Relaxed structures from a DFT study of interstitial O in amorphous In-Ga-Zn oxide (In:Ga:Zn = 1:2:1)

They can include metastable forms and reference structures, such as a clean host or a free molecule. Learned potentials proposed many of the starting structures, and made any amorphous part.

A periodic cell (Ga36In18O100Zn18), relaxed in r2SCAN:
172
Lattice="13.0268 0 0 0 13.0268 0 0 0 13.0268" pbc="T T T"
Ga 3.36 8.172 0.03
O 12.813 3.843 0.141
Ga 1.26 2.678 0.16
O 8.457 12.965 0.154
Ga 10.401 8.069 0.383
O 8.096 5.437 0.524
O 4.879 9.013 0.509
O 7.014 2.584 0.628
Ga 8.611 1.62 0.732
O 12.363 8.473 0.746
Ga 11.923 10.343 0.674
O 10.141 9.916 0.765
O 0.273 11.627 0.947
Ga 11.285 3.16 0.971
Ga 1.406 5.89 1.104
Zn 8.772 11.288 1.077
O 3.286 11.79 1.149
O 2.259 4.261 1.229
Ga 0.059 0.459 1.352
O 1.672 1.412 1.444
O 4.293 2.417 1.448
O 2.875 7.042 1.488
O 7.306 9.952 1.603
O 11.684 1.616 1.874
Ga 9.114 5.584 2.013
O 9.68 7.367 2.017
O 10.592 4.483 2.128
In 3.462 0.587 2.313
Ga 3.7 4.015 2.324
Zn 5.633 8.967 2.29
O 5.471 4.561 2.432
O 0.255 6.183 2.473
O 8.507 1.756 2.588
In 6.378 2.358 2.637
O 6.901 7.509 2.595
Ga 8.369 8.646 2.573
O 2.833 11.468 2.572
Zn 12.615 8.107 2.725
O 11.93 10.099 2.78
O 9.645 11.98 2.756
O 5.544 0.352 2.872
Ga 2.67 7.798 3.143
In 0.766 11 3.069
Ga 6.428 5.892 3.264
O 1.286 8.959 3.3
O 0.264 0.036 3.413
O 4.178 8.755 3.454
O 8.136 5.159 3.612
In 11.813 5.244 3.637
Ga 9.159 0.44 3.69
Ga 10.431 10.615 3.724
Zn 12.021 1.57 3.763
O 9.128 9.385 4.032
O 3.155 3.925 4.147
O 3.174 0.887 4.345
O 12.492 3.39 4.295
Ga 5.986 12.56 4.449
O 12.042 7.15 4.562
O 6.036 2.679 4.685
O 2.392 6.796 4.677
In 3.467 10.212 4.664
O 7.726 0.145 4.817
O 10.601 0.785 4.786
O 5.533 6.326 4.77
O 5.467 10.85 4.827
Zn 1.334 3.775 4.901
Zn 4.184 2.331 5.122
Zn 3.802 5.509 5.12
O 1.676 11.143 5.073
In 1.437 0.246 5.284
Ga 8.598 4.604 5.379
Ga 0.712 7.04 5.45
O 11.132 11.022 5.423
O 10.422 5.05 5.485
O 8.578 2.822 5.739
Ga 7.11 1.642 5.855
O 1.11 2.201 6.013
O 0.574 5.259 6.045
O 5.601 0.337 6.125
Zn 11.74 3.528 6.129
Zn 10.802 6.952 6.088
Ga 11.182 12.968 6.338
Ga 6.119 6.465 6.498
O 0.499 8.489 6.519
O 3.728 9.139 6.481
In 6.019 9.92 6.646
In 0.251 10.525 6.689
O 12.966 12.606 6.686
O 7.589 5.4 6.762
O 9.508 8.17 6.857
In 9.871 10.187 6.866
O 4.423 5.74 7.024
O 7.829 10.853 7.031
O 4.029 2.351 7.103
O 11.225 1.752 7.171
Zn 3.283 7.328 7.316
O 2.628 0.167 7.415
O 6.291 8.026 7.425
Ga 4.443 0.497 7.497
Ga 2.152 2.129 7.511
Zn 9.358 2.3 7.454
O 10.036 12.235 7.633
O 7.698 1.167 7.677
Ga 8.219 12.423 7.943
O 12.281 3.949 8.008
Ga 0.812 5.044 7.985
O 2.235 3.868 8.13
O 1.608 6.715 8.123
O 11.403 6.771 8.126
O 11.791 9.869 8.124
Zn 4.297 4.156 8.249
Ga 3.369 9.872 8.206
O 4.931 10.881 8.21
O 1.729 10.624 8.329
Zn 12.974 8.076 8.419
Ga 12.32 2.157 8.641
Ga 9.858 7.766 8.622
O 9.275 3.704 8.728
Zn 10.779 5.031 8.826
O 6.036 3.486 8.894
O 1.043 1.672 9.015
In 7.521 4.948 8.988
O 3.686 8.267 9.102
In 1.557 12.546 9.189
O 4.932 0.42 9.254
Zn 5.649 7.974 9.363
O 8.93 6.488 9.509
O 9.7 9.336 9.644
O 7.678 12.139 9.666
In 6.535 1.696 9.753
Zn 6.083 11.044 9.757
O 12.721 12.347 9.932
O 3.559 4.988 9.986
O 6.169 6.25 10.034
In 11.422 10.702 10.035
O 0.741 5.029 10.073
O 11.391 1.895 10.182
Zn 2.102 3.626 10.198
In 2.195 6.786 10.205
O 0.446 7.982 10.318
O 6.603 9.23 10.511
O 10.766 4.701 10.75
O 8.241 1.387 10.839
In 9.646 2.913 10.777
Ga 8.42 9.253 10.961
Ga 4.283 13.002 11.026
Ga 4.83 5.65 11.097
O 2.552 12.418 11.084
Ga 11.938 0.431 11.183
O 7.951 4.289 11.151
O 10.451 12.301 11.165
Ga 8.609 12.573 11.323
O 5.286 11.568 11.479
O 5.116 1.515 11.59
In 9.179 6.015 11.611
In 12.471 5.394 11.681
O 3.732 7.032 11.679
O 12.298 10.06 11.818
O 2.561 2.797 11.887
O 8.163 10.788 11.968
Ga 0.367 8.513 12.103
O 8.854 8 12.206
O 5.239 4.392 12.403
O 0.992 6.589 12.482
O 12.963 1.071 12.553
Ga 4.295 2.773 12.599
O 10.953 6.476 12.645
O 1.995 9.335 12.605
In 6.258 10.173 12.633
Zn 2.007 11.302 12.67
Ga 7.055 4.161 12.773
O 9.885 2.675 12.922

A periodic cell (Ga36In18O100Zn18), relaxed in HSE06:
172
Lattice="13.0268 0 0 0 13.0268 0 0 0 13.0268" pbc="T T T"
Ga 3.357 8.192 0.017
O 8.476 12.962 0.122
O 12.83 3.84 0.165
Ga 1.398 2.894 0.341
Ga 10.408 8.074 0.371
O 8.126 5.424 0.528
O 4.87 9.034 0.499
O 6.998 2.58 0.625
Ga 8.599 1.611 0.711
O 12.368 8.478 0.749
O 10.151 9.917 0.749
Ga 11.932 10.34 0.678
Ga 11.288 3.143 0.962
O 0.269 11.63 0.958
Ga 1.397 5.978 1.139
Zn 8.769 11.281 1.059
Ga 0.023 0.479 1.208
O 3.243 11.834 1.163
O 2.26 4.342 1.337
O 1.634 1.426 1.404
O 4.261 2.437 1.462
O 2.867 7.1 1.499
O 7.3 9.944 1.583
O 11.697 1.612 1.866
Ga 9.135 5.581 2.016
O 9.678 7.366 1.993
O 10.616 4.488 2.121
In 3.421 0.604 2.328
Zn 5.622 8.96 2.278
Ga 3.743 4.032 2.374
O 5.498 4.568 2.432
O 0.227 6.214 2.483
Ga 8.361 8.639 2.544
O 2.824 11.479 2.547
O 8.489 1.732 2.565
In 6.382 2.324 2.633
O 6.893 7.507 2.581
Zn 12.607 8.139 2.751
O 11.929 10.121 2.78
O 9.614 11.968 2.752
O 5.509 0.354 2.872
In 0.76 11.042 3.075
Ga 2.661 7.855 3.155
Ga 6.45 5.895 3.27
O 1.276 9.001 3.296
O 0.308 0.051 3.455
O 4.172 8.796 3.465
O 8.159 5.179 3.62
In 11.822 5.236 3.643
Ga 9.154 0.432 3.68
Zn 12.055 1.55 3.745
Ga 10.413 10.608 3.708
O 9.126 9.365 3.998
O 3.178 3.937 4.171
O 3.161 0.904 4.346
O 12.509 3.394 4.292
Ga 5.965 12.575 4.45
O 12.056 7.123 4.59
O 6.041 2.666 4.662
O 2.384 6.811 4.655
In 3.47 10.222 4.702
O 7.708 0.153 4.797
O 10.602 0.78 4.755
O 5.552 6.326 4.771
Zn 1.346 3.759 4.918
O 5.452 10.874 4.864
Zn 4.193 2.326 5.137
Zn 3.802 5.549 5.118
O 1.69 11.139 5.089
In 1.441 0.238 5.299
Ga 8.605 4.608 5.387
O 11.093 11.018 5.405
O 10.427 5.04 5.485
Ga 0.722 7.026 5.47
O 8.568 2.831 5.745
Ga 7.115 1.643 5.843
O 1.124 2.19 6.028
O 5.585 0.367 6.117
Zn 11.744 3.515 6.125
O 0.621 5.247 6.07
Zn 10.802 6.939 6.1
Ga 11.176 12.949 6.302
Ga 6.127 6.461 6.499
O 0.524 8.482 6.53
O 3.727 9.134 6.494
In 6.029 9.923 6.654
In 0.273 10.513 6.712
O 12.953 12.574 6.659
O 7.593 5.4 6.768
O 9.514 8.172 6.863
In 9.874 10.182 6.856
O 4.43 5.742 7.021
O 7.836 10.843 7.028
O 11.222 1.751 7.132
O 4.015 2.358 7.114
Zn 3.293 7.324 7.345
O 2.635 0.166 7.441
O 6.285 8.029 7.41
Ga 4.442 0.517 7.501
Ga 2.139 2.11 7.538
Zn 9.354 2.293 7.457
O 10.028 12.232 7.598
O 7.698 1.155 7.66
Ga 8.224 12.415 7.933
O 12.29 3.938 8.015
Ga 0.829 5.019 8.007
O 1.616 6.693 8.14
O 11.396 6.76 8.134
O 11.783 9.845 8.107
O 2.231 3.828 8.203
Ga 3.379 9.869 8.211
O 4.944 10.859 8.215
Zn 4.3 4.157 8.255
O 1.747 10.629 8.33
Zn 12.974 8.048 8.42
Ga 12.297 2.134 8.617
Ga 9.853 7.752 8.621
O 9.274 3.697 8.736
O 6.048 3.485 8.903
Zn 10.79 5.014 8.85
O 0.999 1.623 8.996
In 7.532 4.937 8.998
O 3.691 8.268 9.113
O 4.949 0.42 9.248
In 1.539 12.534 9.202
Zn 5.663 7.969 9.354
O 8.95 6.461 9.512
O 7.665 12.141 9.647
In 6.539 1.693 9.74
O 9.697 9.303 9.657
Zn 6.088 11.032 9.764
O 12.695 12.285 9.881
O 3.574 5.015 9.988
O 6.177 6.244 10.028
In 11.42 10.643 10.022
O 11.311 1.829 10.106
O 0.747 5.043 10.101
In 2.202 6.797 10.208
Zn 2.123 3.667 10.259
O 0.466 7.985 10.321
O 6.605 9.22 10.518
O 8.226 1.387 10.831
In 9.644 2.902 10.778
O 10.786 4.668 10.774
Ga 8.418 9.242 10.972
Ga 4.288 12.997 11.01
Ga 11.859 0.36 11.101
Ga 4.843 5.663 11.103
O 10.396 12.228 11.069
O 2.559 12.421 11.067
O 7.97 4.294 11.16
Ga 8.587 12.558 11.295
O 5.286 11.571 11.479
O 5.1 1.517 11.574
In 9.2 6.008 11.608
In 12.482 5.381 11.7
O 3.727 7.028 11.691
O 12.291 10.049 11.816
O 2.591 2.896 11.97
O 8.137 10.778 11.962
Ga 0.366 8.518 12.101
O 8.857 7.984 12.202
O 5.268 4.403 12.401
O 12.807 0.982 12.478
O 0.987 6.592 12.497
Ga 4.345 2.779 12.609
O 10.975 6.508 12.596
O 1.995 9.343 12.586
In 6.248 10.175 12.626
Zn 2.001 11.311 12.667
Ga 7.078 4.164 12.779
O 9.87 2.685 12.928

A periodic cell (Ga36In18O100Zn18, charge -1, net moment 1 μB), relaxed in r2SCAN:
172
Lattice="13.0268 0 0 0 13.0268 0 0 0 13.0268" pbc="T T T"
Ga 3.364 8.236 0.02
O 8.472 12.958 0.109
O 12.781 3.847 0.161
Ga 1.338 2.889 0.353
Ga 10.4 8.072 0.351
O 3.329 12.527 0.371
O 8.089 5.441 0.511
O 4.828 9.149 0.534
O 6.978 2.563 0.57
Ga 8.593 1.61 0.68
O 12.373 8.47 0.71
Ga 11.952 10.345 0.683
O 10.171 9.908 0.767
Ga 11.25 3.134 0.957
Zn 8.783 11.272 1.022
O 0.324 11.618 0.992
Ga 1.406 5.994 1.105
Ga 0.024 0.479 1.272
O 2.25 4.357 1.312
O 4.252 2.447 1.45
O 1.545 1.534 1.544
O 2.879 7.107 1.48
O 7.322 9.947 1.59
O 11.621 1.585 1.86
Ga 9.11 5.59 1.997
O 9.675 7.37 1.99
O 10.571 4.468 2.117
In 3.423 0.493 2.187
Zn 5.641 9.021 2.293
Ga 3.719 4.023 2.366
O 5.474 4.597 2.397
O 0.211 6.212 2.437
O 8.497 1.75 2.533
In 6.355 2.317 2.584
O 6.888 7.528 2.585
Ga 8.371 8.65 2.558
Zn 12.615 8.124 2.719
O 9.665 11.969 2.709
O 5.53 0.327 2.811
O 11.955 10.092 2.77
O 2.933 11.512 2.942
In 0.794 11.015 3.108
Ga 2.699 7.835 3.155
Ga 6.423 5.911 3.257
O 1.295 8.97 3.276
O 0.258 0.021 3.442
O 4.197 8.785 3.47
Ga 9.179 0.438 3.628
O 8.138 5.193 3.602
In 11.804 5.237 3.614
Zn 12.051 1.557 3.737
Ga 10.444 10.613 3.693
O 9.149 9.378 4.016
O 3.113 0.919 4.237
O 3.172 3.912 4.168
O 12.497 3.388 4.271
Ga 5.999 12.529 4.376
O 6.058 2.703 4.617
O 2.382 6.769 4.633
O 12.044 7.132 4.55
O 7.731 0.129 4.733
O 10.604 0.777 4.748
In 3.475 10.252 4.702
O 5.529 6.325 4.771
O 5.501 10.835 4.835
Zn 1.339 3.758 4.887
Zn 4.222 2.26 5.075
Zn 3.799 5.504 5.127
O 1.629 11.12 5.159
In 1.441 0.235 5.292
Ga 8.594 4.604 5.357
Ga 0.715 7.02 5.437
O 11.15 11.005 5.394
O 10.422 5.044 5.467
O 8.594 2.822 5.68
Ga 7.133 1.625 5.773
O 5.535 0.415 5.968
O 1.114 2.2 6.007
O 0.59 5.242 6.04
Zn 11.73 3.516 6.108
Zn 10.812 6.939 6.077
Ga 11.18 12.969 6.309
Ga 6.114 6.455 6.501
O 0.487 8.466 6.498
O 3.714 9.097 6.466
In 6.046 9.894 6.647
In 0.214 10.515 6.684
O 12.954 12.617 6.694
O 7.574 5.372 6.751
O 9.503 8.149 6.831
In 9.862 10.173 6.818
O 4.415 5.735 7.024
O 7.844 10.863 6.953
O 11.213 1.758 7.131
O 4.036 2.393 7.064
Zn 3.27 7.313 7.32
O 2.674 0.191 7.371
Zn 9.334 2.284 7.421
O 6.302 8.006 7.433
Ga 4.505 0.553 7.457
Ga 2.165 2.13 7.501
O 7.726 1.13 7.559
O 10.053 12.212 7.594
Ga 8.236 12.414 7.916
O 12.275 3.935 7.995
Ga 0.801 5.029 7.986
O 1.594 6.7 8.124
O 11.401 6.748 8.11
O 11.77 9.825 8.095
O 2.231 3.857 8.161
Ga 3.343 9.847 8.188
O 4.925 10.789 8.187
Zn 4.275 4.167 8.258
O 1.707 10.599 8.279
Zn 12.972 8.058 8.396
Ga 12.313 2.127 8.61
Ga 9.855 7.748 8.596
O 9.255 3.69 8.701
Zn 10.768 5.008 8.819
O 1.037 1.661 8.988
O 5.988 3.498 8.954
In 7.502 4.934 8.981
O 5.156 0.291 9.1
O 3.661 8.245 9.102
In 1.577 12.534 9.127
Zn 5.642 8.034 9.375
O 8.937 6.456 9.479
O 9.703 9.305 9.62
O 7.784 11.991 9.623
Zn 5.922 11.402 9.703
O 12.698 12.337 9.82
In 6.378 1.713 9.887
O 3.533 5.016 10.006
O 6.162 6.274 10.009
In 11.416 10.684 9.997
O 11.352 1.862 10.13
O 0.716 5.035 10.07
Zn 2.075 3.633 10.223
In 2.186 6.797 10.212
O 0.441 8.006 10.302
O 6.572 9.258 10.539
In 9.612 2.878 10.735
O 10.755 4.67 10.744
O 8.177 1.36 10.805
Ga 8.396 9.263 10.91
O 2.585 12.219 10.9
Ga 11.904 0.374 11.11
O 7.94 4.284 11.137
Ga 4.83 5.687 11.084
O 10.42 12.263 11.089
Ga 8.584 12.53 11.277
O 5.491 11.735 11.547
O 4.929 1.516 11.55
In 9.182 6.006 11.587
In 12.458 5.38 11.684
O 3.747 7.076 11.689
Ga 4.097 12.875 11.739
O 12.331 10.122 11.81
O 2.512 2.917 11.966
O 8.216 10.755 11.988
Ga 0.372 8.55 12.077
O 8.874 7.998 12.155
O 5.239 4.415 12.381
O 12.875 0.95 12.504
O 0.999 6.594 12.45
Ga 4.266 2.823 12.609
O 10.948 6.46 12.644
O 1.982 9.376 12.61
In 6.279 10.151 12.57
Zn 1.9 11.366 12.603
Ga 7.049 4.168 12.763
O 9.851 2.692 12.887

A periodic cell (Ga36In18O100Zn18, charge -1, net moment 1 μB), relaxed in HSE06:
172
Lattice="13.0268 0 0 0 13.0268 0 0 0 13.0268" pbc="T T T"
Ga 3.356 8.231 0.011
O 8.488 12.958 0.087
O 12.781 3.838 0.166
Ga 10.399 8.072 0.34
Ga 1.357 2.926 0.386
O 3.342 12.515 0.405
O 8.105 5.428 0.51
O 4.82 9.147 0.503
O 6.978 2.566 0.572
Ga 8.589 1.605 0.665
O 12.365 8.47 0.711
O 10.171 9.907 0.744
Ga 11.949 10.338 0.686
Ga 11.248 3.131 0.959
Zn 8.773 11.264 1.007
O 0.302 11.619 1.018
Ga 1.4 6.009 1.117
Ga 0.015 0.483 1.221
O 2.25 4.375 1.342
O 1.532 1.526 1.52
O 4.247 2.458 1.457
O 2.863 7.129 1.484
O 7.308 9.932 1.552
O 11.638 1.584 1.85
Ga 9.115 5.588 1.998
O 9.662 7.367 1.966
O 10.581 4.475 2.121
In 3.412 0.511 2.192
Zn 5.62 8.999 2.259
Ga 3.729 4.032 2.381
O 5.47 4.614 2.388
O 0.197 6.212 2.439
O 8.487 1.727 2.515
Ga 8.347 8.638 2.52
In 6.356 2.276 2.572
O 6.867 7.519 2.558
Zn 12.601 8.126 2.723
O 9.633 11.95 2.708
O 5.517 0.308 2.802
O 11.921 10.088 2.778
O 2.906 11.501 2.954
Ga 2.674 7.871 3.147
In 0.732 11.022 3.146
Ga 6.423 5.91 3.253
O 1.269 8.996 3.26
O 4.168 8.826 3.449
O 0.278 0.021 3.476
Ga 9.166 0.421 3.619
O 8.142 5.214 3.604
In 11.811 5.231 3.619
Zn 12.054 1.547 3.727
Ga 10.398 10.593 3.693
O 9.111 9.352 3.981
O 3.119 0.91 4.227
O 3.177 3.937 4.173
O 12.502 3.392 4.273
Ga 5.969 12.538 4.384
O 6.056 2.682 4.581
O 2.374 6.803 4.623
O 12.055 7.112 4.565
O 7.708 0.129 4.711
O 10.592 0.773 4.727
O 5.541 6.336 4.768
In 3.478 10.222 4.756
Zn 1.345 3.752 4.895
O 5.475 10.852 4.886
Zn 4.216 2.262 5.068
Zn 3.797 5.543 5.113
O 1.657 11.12 5.157
In 1.461 0.239 5.292
Ga 8.591 4.618 5.357
O 11.098 11.008 5.38
O 10.418 5.047 5.465
Ga 0.72 7.023 5.453
O 8.576 2.842 5.676
Ga 7.138 1.625 5.752
O 5.53 0.437 5.968
O 1.129 2.193 6.01
Zn 11.727 3.514 6.105
O 0.624 5.245 6.053
Zn 10.809 6.939 6.082
Ga 11.179 12.953 6.277
Ga 6.116 6.462 6.498
O 0.484 8.473 6.507
O 3.697 9.083 6.498
O 12.952 12.595 6.647
In 6.086 9.914 6.666
In 0.265 10.521 6.726
O 7.571 5.38 6.754
O 9.524 8.17 6.845
In 9.896 10.183 6.856
O 4.421 5.739 7.015
O 7.876 10.863 6.959
O 11.214 1.76 7.105
O 4.025 2.411 7.061
O 2.687 0.204 7.402
Zn 9.329 2.289 7.41
Zn 3.281 7.304 7.358
O 6.298 8.018 7.415
Ga 4.51 0.593 7.459
O 7.746 1.118 7.519
Ga 2.156 2.122 7.513
O 10.07 12.223 7.59
Ga 8.256 12.422 7.911
O 12.28 3.933 7.994
Ga 0.812 5.017 7.995
O 1.593 6.69 8.138
O 11.395 6.747 8.122
O 11.791 9.841 8.105
O 2.224 3.834 8.2
Ga 3.368 9.841 8.212
O 4.954 10.764 8.204
Zn 4.28 4.169 8.252
O 1.748 10.624 8.295
Zn 12.967 8.043 8.404
Ga 12.299 2.119 8.589
Ga 9.851 7.739 8.603
O 9.253 3.687 8.707
Zn 10.775 4.999 8.834
O 1.008 1.634 8.969
O 5.995 3.496 8.972
In 7.508 4.925 8.987
O 5.182 0.318 9.088
O 3.67 8.242 9.126
In 1.595 12.542 9.162
Zn 5.662 8.033 9.372
O 8.943 6.442 9.481
O 9.719 9.292 9.629
O 7.789 12.005 9.613
Zn 5.921 11.453 9.703
O 12.714 12.311 9.82
In 6.363 1.729 9.926
O 3.538 5.029 9.999
O 6.16 6.263 9.996
In 11.433 10.669 10.008
O 11.323 1.842 10.097
O 0.713 5.046 10.088
In 2.184 6.797 10.217
Zn 2.084 3.663 10.251
O 0.465 8.015 10.309
O 6.59 9.233 10.557
In 9.611 2.876 10.734
O 8.171 1.367 10.801
O 10.762 4.655 10.757
Ga 8.409 9.261 10.916
O 2.59 12.236 10.927
Ga 11.89 0.362 11.072
O 7.952 4.288 11.144
Ga 4.832 5.689 11.077
O 10.417 12.247 11.051
Ga 8.591 12.527 11.262
O 4.918 1.513 11.568
In 9.192 6 11.584
O 5.479 11.728 11.552
In 12.459 5.368 11.697
O 3.73 7.053 11.698
O 12.329 10.11 11.816
Ga 4.097 12.871 11.783
O 2.52 2.947 11.993
O 8.207 10.757 11.974
O 8.885 7.987 12.144
Ga 0.372 8.547 12.084
O 5.252 4.413 12.367
O 12.84 0.927 12.472
O 0.984 6.59 12.465
In 6.275 10.14 12.546
Ga 4.273 2.832 12.62
O 10.956 6.473 12.613
O 1.979 9.373 12.614
Zn 1.914 11.36 12.625
Ga 7.056 4.171 12.766
O 9.853 2.688 12.889

A periodic cell (Ga36In18O100Zn18, charge -2), relaxed in r2SCAN:
172
Lattice="13.0268 0 0 0 13.0268 0 0 0 13.0268" pbc="T T T"
Ga 3.354 8.241 0.033
O 8.47 12.962 0.11
O 12.786 3.85 0.163
Ga 1.332 2.855 0.35
O 3.33 12.631 0.306
Ga 10.41 8.081 0.353
O 8.092 5.436 0.511
O 4.834 9.139 0.536
O 6.978 2.56 0.565
Ga 8.595 1.613 0.688
O 12.382 8.467 0.731
Ga 11.961 10.343 0.697
O 10.173 9.906 0.8
O 0.318 11.626 0.948
Ga 11.258 3.127 0.954
Zn 8.785 11.277 1.028
Ga 1.416 5.985 1.111
Ga 0.022 0.475 1.303
O 2.261 4.346 1.293
O 4.257 2.419 1.462
O 2.875 7.115 1.495
O 1.535 1.534 1.572
O 7.316 9.954 1.596
O 11.596 1.582 1.869
Ga 9.112 5.591 2
O 9.677 7.368 1.983
O 10.573 4.47 2.11
In 3.403 0.349 2.24
Zn 5.628 9.021 2.306
Ga 3.714 3.993 2.364
O 5.467 4.596 2.392
O 0.222 6.191 2.446
O 8.481 1.747 2.537
In 6.321 2.284 2.57
O 6.897 7.527 2.584
Ga 8.377 8.657 2.553
Zn 12.629 8.12 2.727
O 9.673 11.976 2.711
O 5.545 0.29 2.808
O 11.998 10.115 2.77
O 2.923 11.396 2.847
In 0.879 11.003 3.075
Ga 6.424 5.907 3.247
Ga 2.719 7.821 3.193
O 1.29 8.917 3.342
O 0.233 0.008 3.424
O 4.243 8.713 3.533
Ga 9.186 0.444 3.631
O 8.144 5.197 3.605
In 11.805 5.228 3.613
Zn 12.057 1.55 3.742
Ga 10.477 10.621 3.681
O 9.176 9.383 4.001
O 3.107 0.951 4.248
O 3.162 3.929 4.163
O 12.497 3.382 4.269
Ga 6.022 12.52 4.379
O 12.034 7.122 4.542
O 6.05 2.687 4.609
In 3.471 10.321 4.592
O 7.748 0.132 4.747
O 2.395 6.76 4.684
O 10.6 0.792 4.758
O 5.552 6.29 4.779
O 5.529 10.822 4.799
Zn 1.343 3.736 4.882
Zn 4.21 2.261 5.072
Zn 3.817 5.487 5.132
O 1.598 11.107 5.187
In 1.446 0.217 5.268
Ga 8.596 4.613 5.363
Ga 0.708 7.017 5.435
O 11.142 11.01 5.397
O 10.425 5.043 5.476
O 8.578 2.833 5.691
Ga 7.126 1.626 5.775
O 5.553 0.392 5.98
O 1.095 2.191 6.017
O 0.57 5.229 6.037
Zn 11.753 3.52 6.114
Zn 10.822 6.944 6.082
Ga 11.181 12.979 6.315
O 3.71 9.149 6.426
Ga 6.118 6.46 6.509
O 0.426 8.447 6.504
In 6.005 9.897 6.625
In 0.198 10.516 6.668
O 12.947 12.634 6.708
O 7.587 5.389 6.762
O 9.505 8.15 6.83
In 9.843 10.179 6.807
O 4.417 5.748 7.03
O 7.82 10.858 6.955
O 11.203 1.77 7.14
O 4.037 2.389 7.069
Zn 3.264 7.349 7.258
O 2.678 0.185 7.379
Zn 9.328 2.292 7.425
O 6.296 8.017 7.43
Ga 4.504 0.548 7.455
Ga 2.162 2.115 7.498
O 7.721 1.138 7.569
O 10.036 12.22 7.586
Ga 8.219 12.414 7.911
O 12.281 3.937 8.008
Ga 0.812 5.029 7.98
O 1.609 6.698 8.1
O 11.395 6.751 8.123
O 11.75 9.839 8.099
O 2.231 3.846 8.168
Ga 3.329 9.864 8.157
O 4.918 10.796 8.19
Zn 4.273 4.172 8.251
O 1.68 10.579 8.283
Zn 12.968 8.069 8.402
Ga 12.315 2.124 8.611
Ga 9.853 7.758 8.599
O 9.255 3.698 8.709
Zn 10.774 5.009 8.825
O 5.997 3.515 8.934
O 1.032 1.647 8.987
In 7.504 4.95 8.988
O 5.173 0.294 9.094
O 3.659 8.254 9.069
In 1.568 12.518 9.119
Zn 5.631 8.044 9.372
O 8.935 6.468 9.489
O 9.684 9.309 9.623
O 7.79 11.984 9.624
Zn 5.923 11.399 9.703
In 6.39 1.728 9.863
O 12.709 12.326 9.868
O 3.541 5.025 10.004
O 6.161 6.288 10.021
In 11.401 10.691 10.001
O 11.354 1.861 10.134
O 0.728 5.048 10.068
Zn 2.087 3.645 10.233
In 2.207 6.817 10.181
O 0.458 8.007 10.297
O 6.559 9.264 10.549
In 9.615 2.88 10.737
O 8.182 1.362 10.794
O 10.76 4.671 10.751
Ga 8.383 9.262 10.919
O 2.624 12.187 10.855
Ga 11.911 0.384 11.134
O 7.94 4.289 11.139
Ga 4.828 5.693 11.096
O 10.42 12.275 11.101
Ga 8.58 12.534 11.278
O 4.939 1.555 11.509
O 5.517 11.769 11.549
In 9.186 6.01 11.594
In 12.472 5.381 11.685
O 3.745 7.09 11.688
Ga 4.108 12.912 11.691
O 12.264 10.06 11.809
O 2.513 2.906 11.966
O 8.217 10.756 11.995
Ga 0.371 8.545 12.08
O 8.872 8.002 12.165
O 5.233 4.415 12.388
O 12.858 0.993 12.532
O 1.001 6.601 12.462
Ga 4.264 2.807 12.629
O 10.96 6.479 12.625
O 1.979 9.387 12.608
In 6.269 10.176 12.582
Zn 1.97 11.383 12.634
Ga 7.043 4.168 12.764
O 9.85 2.696 12.888
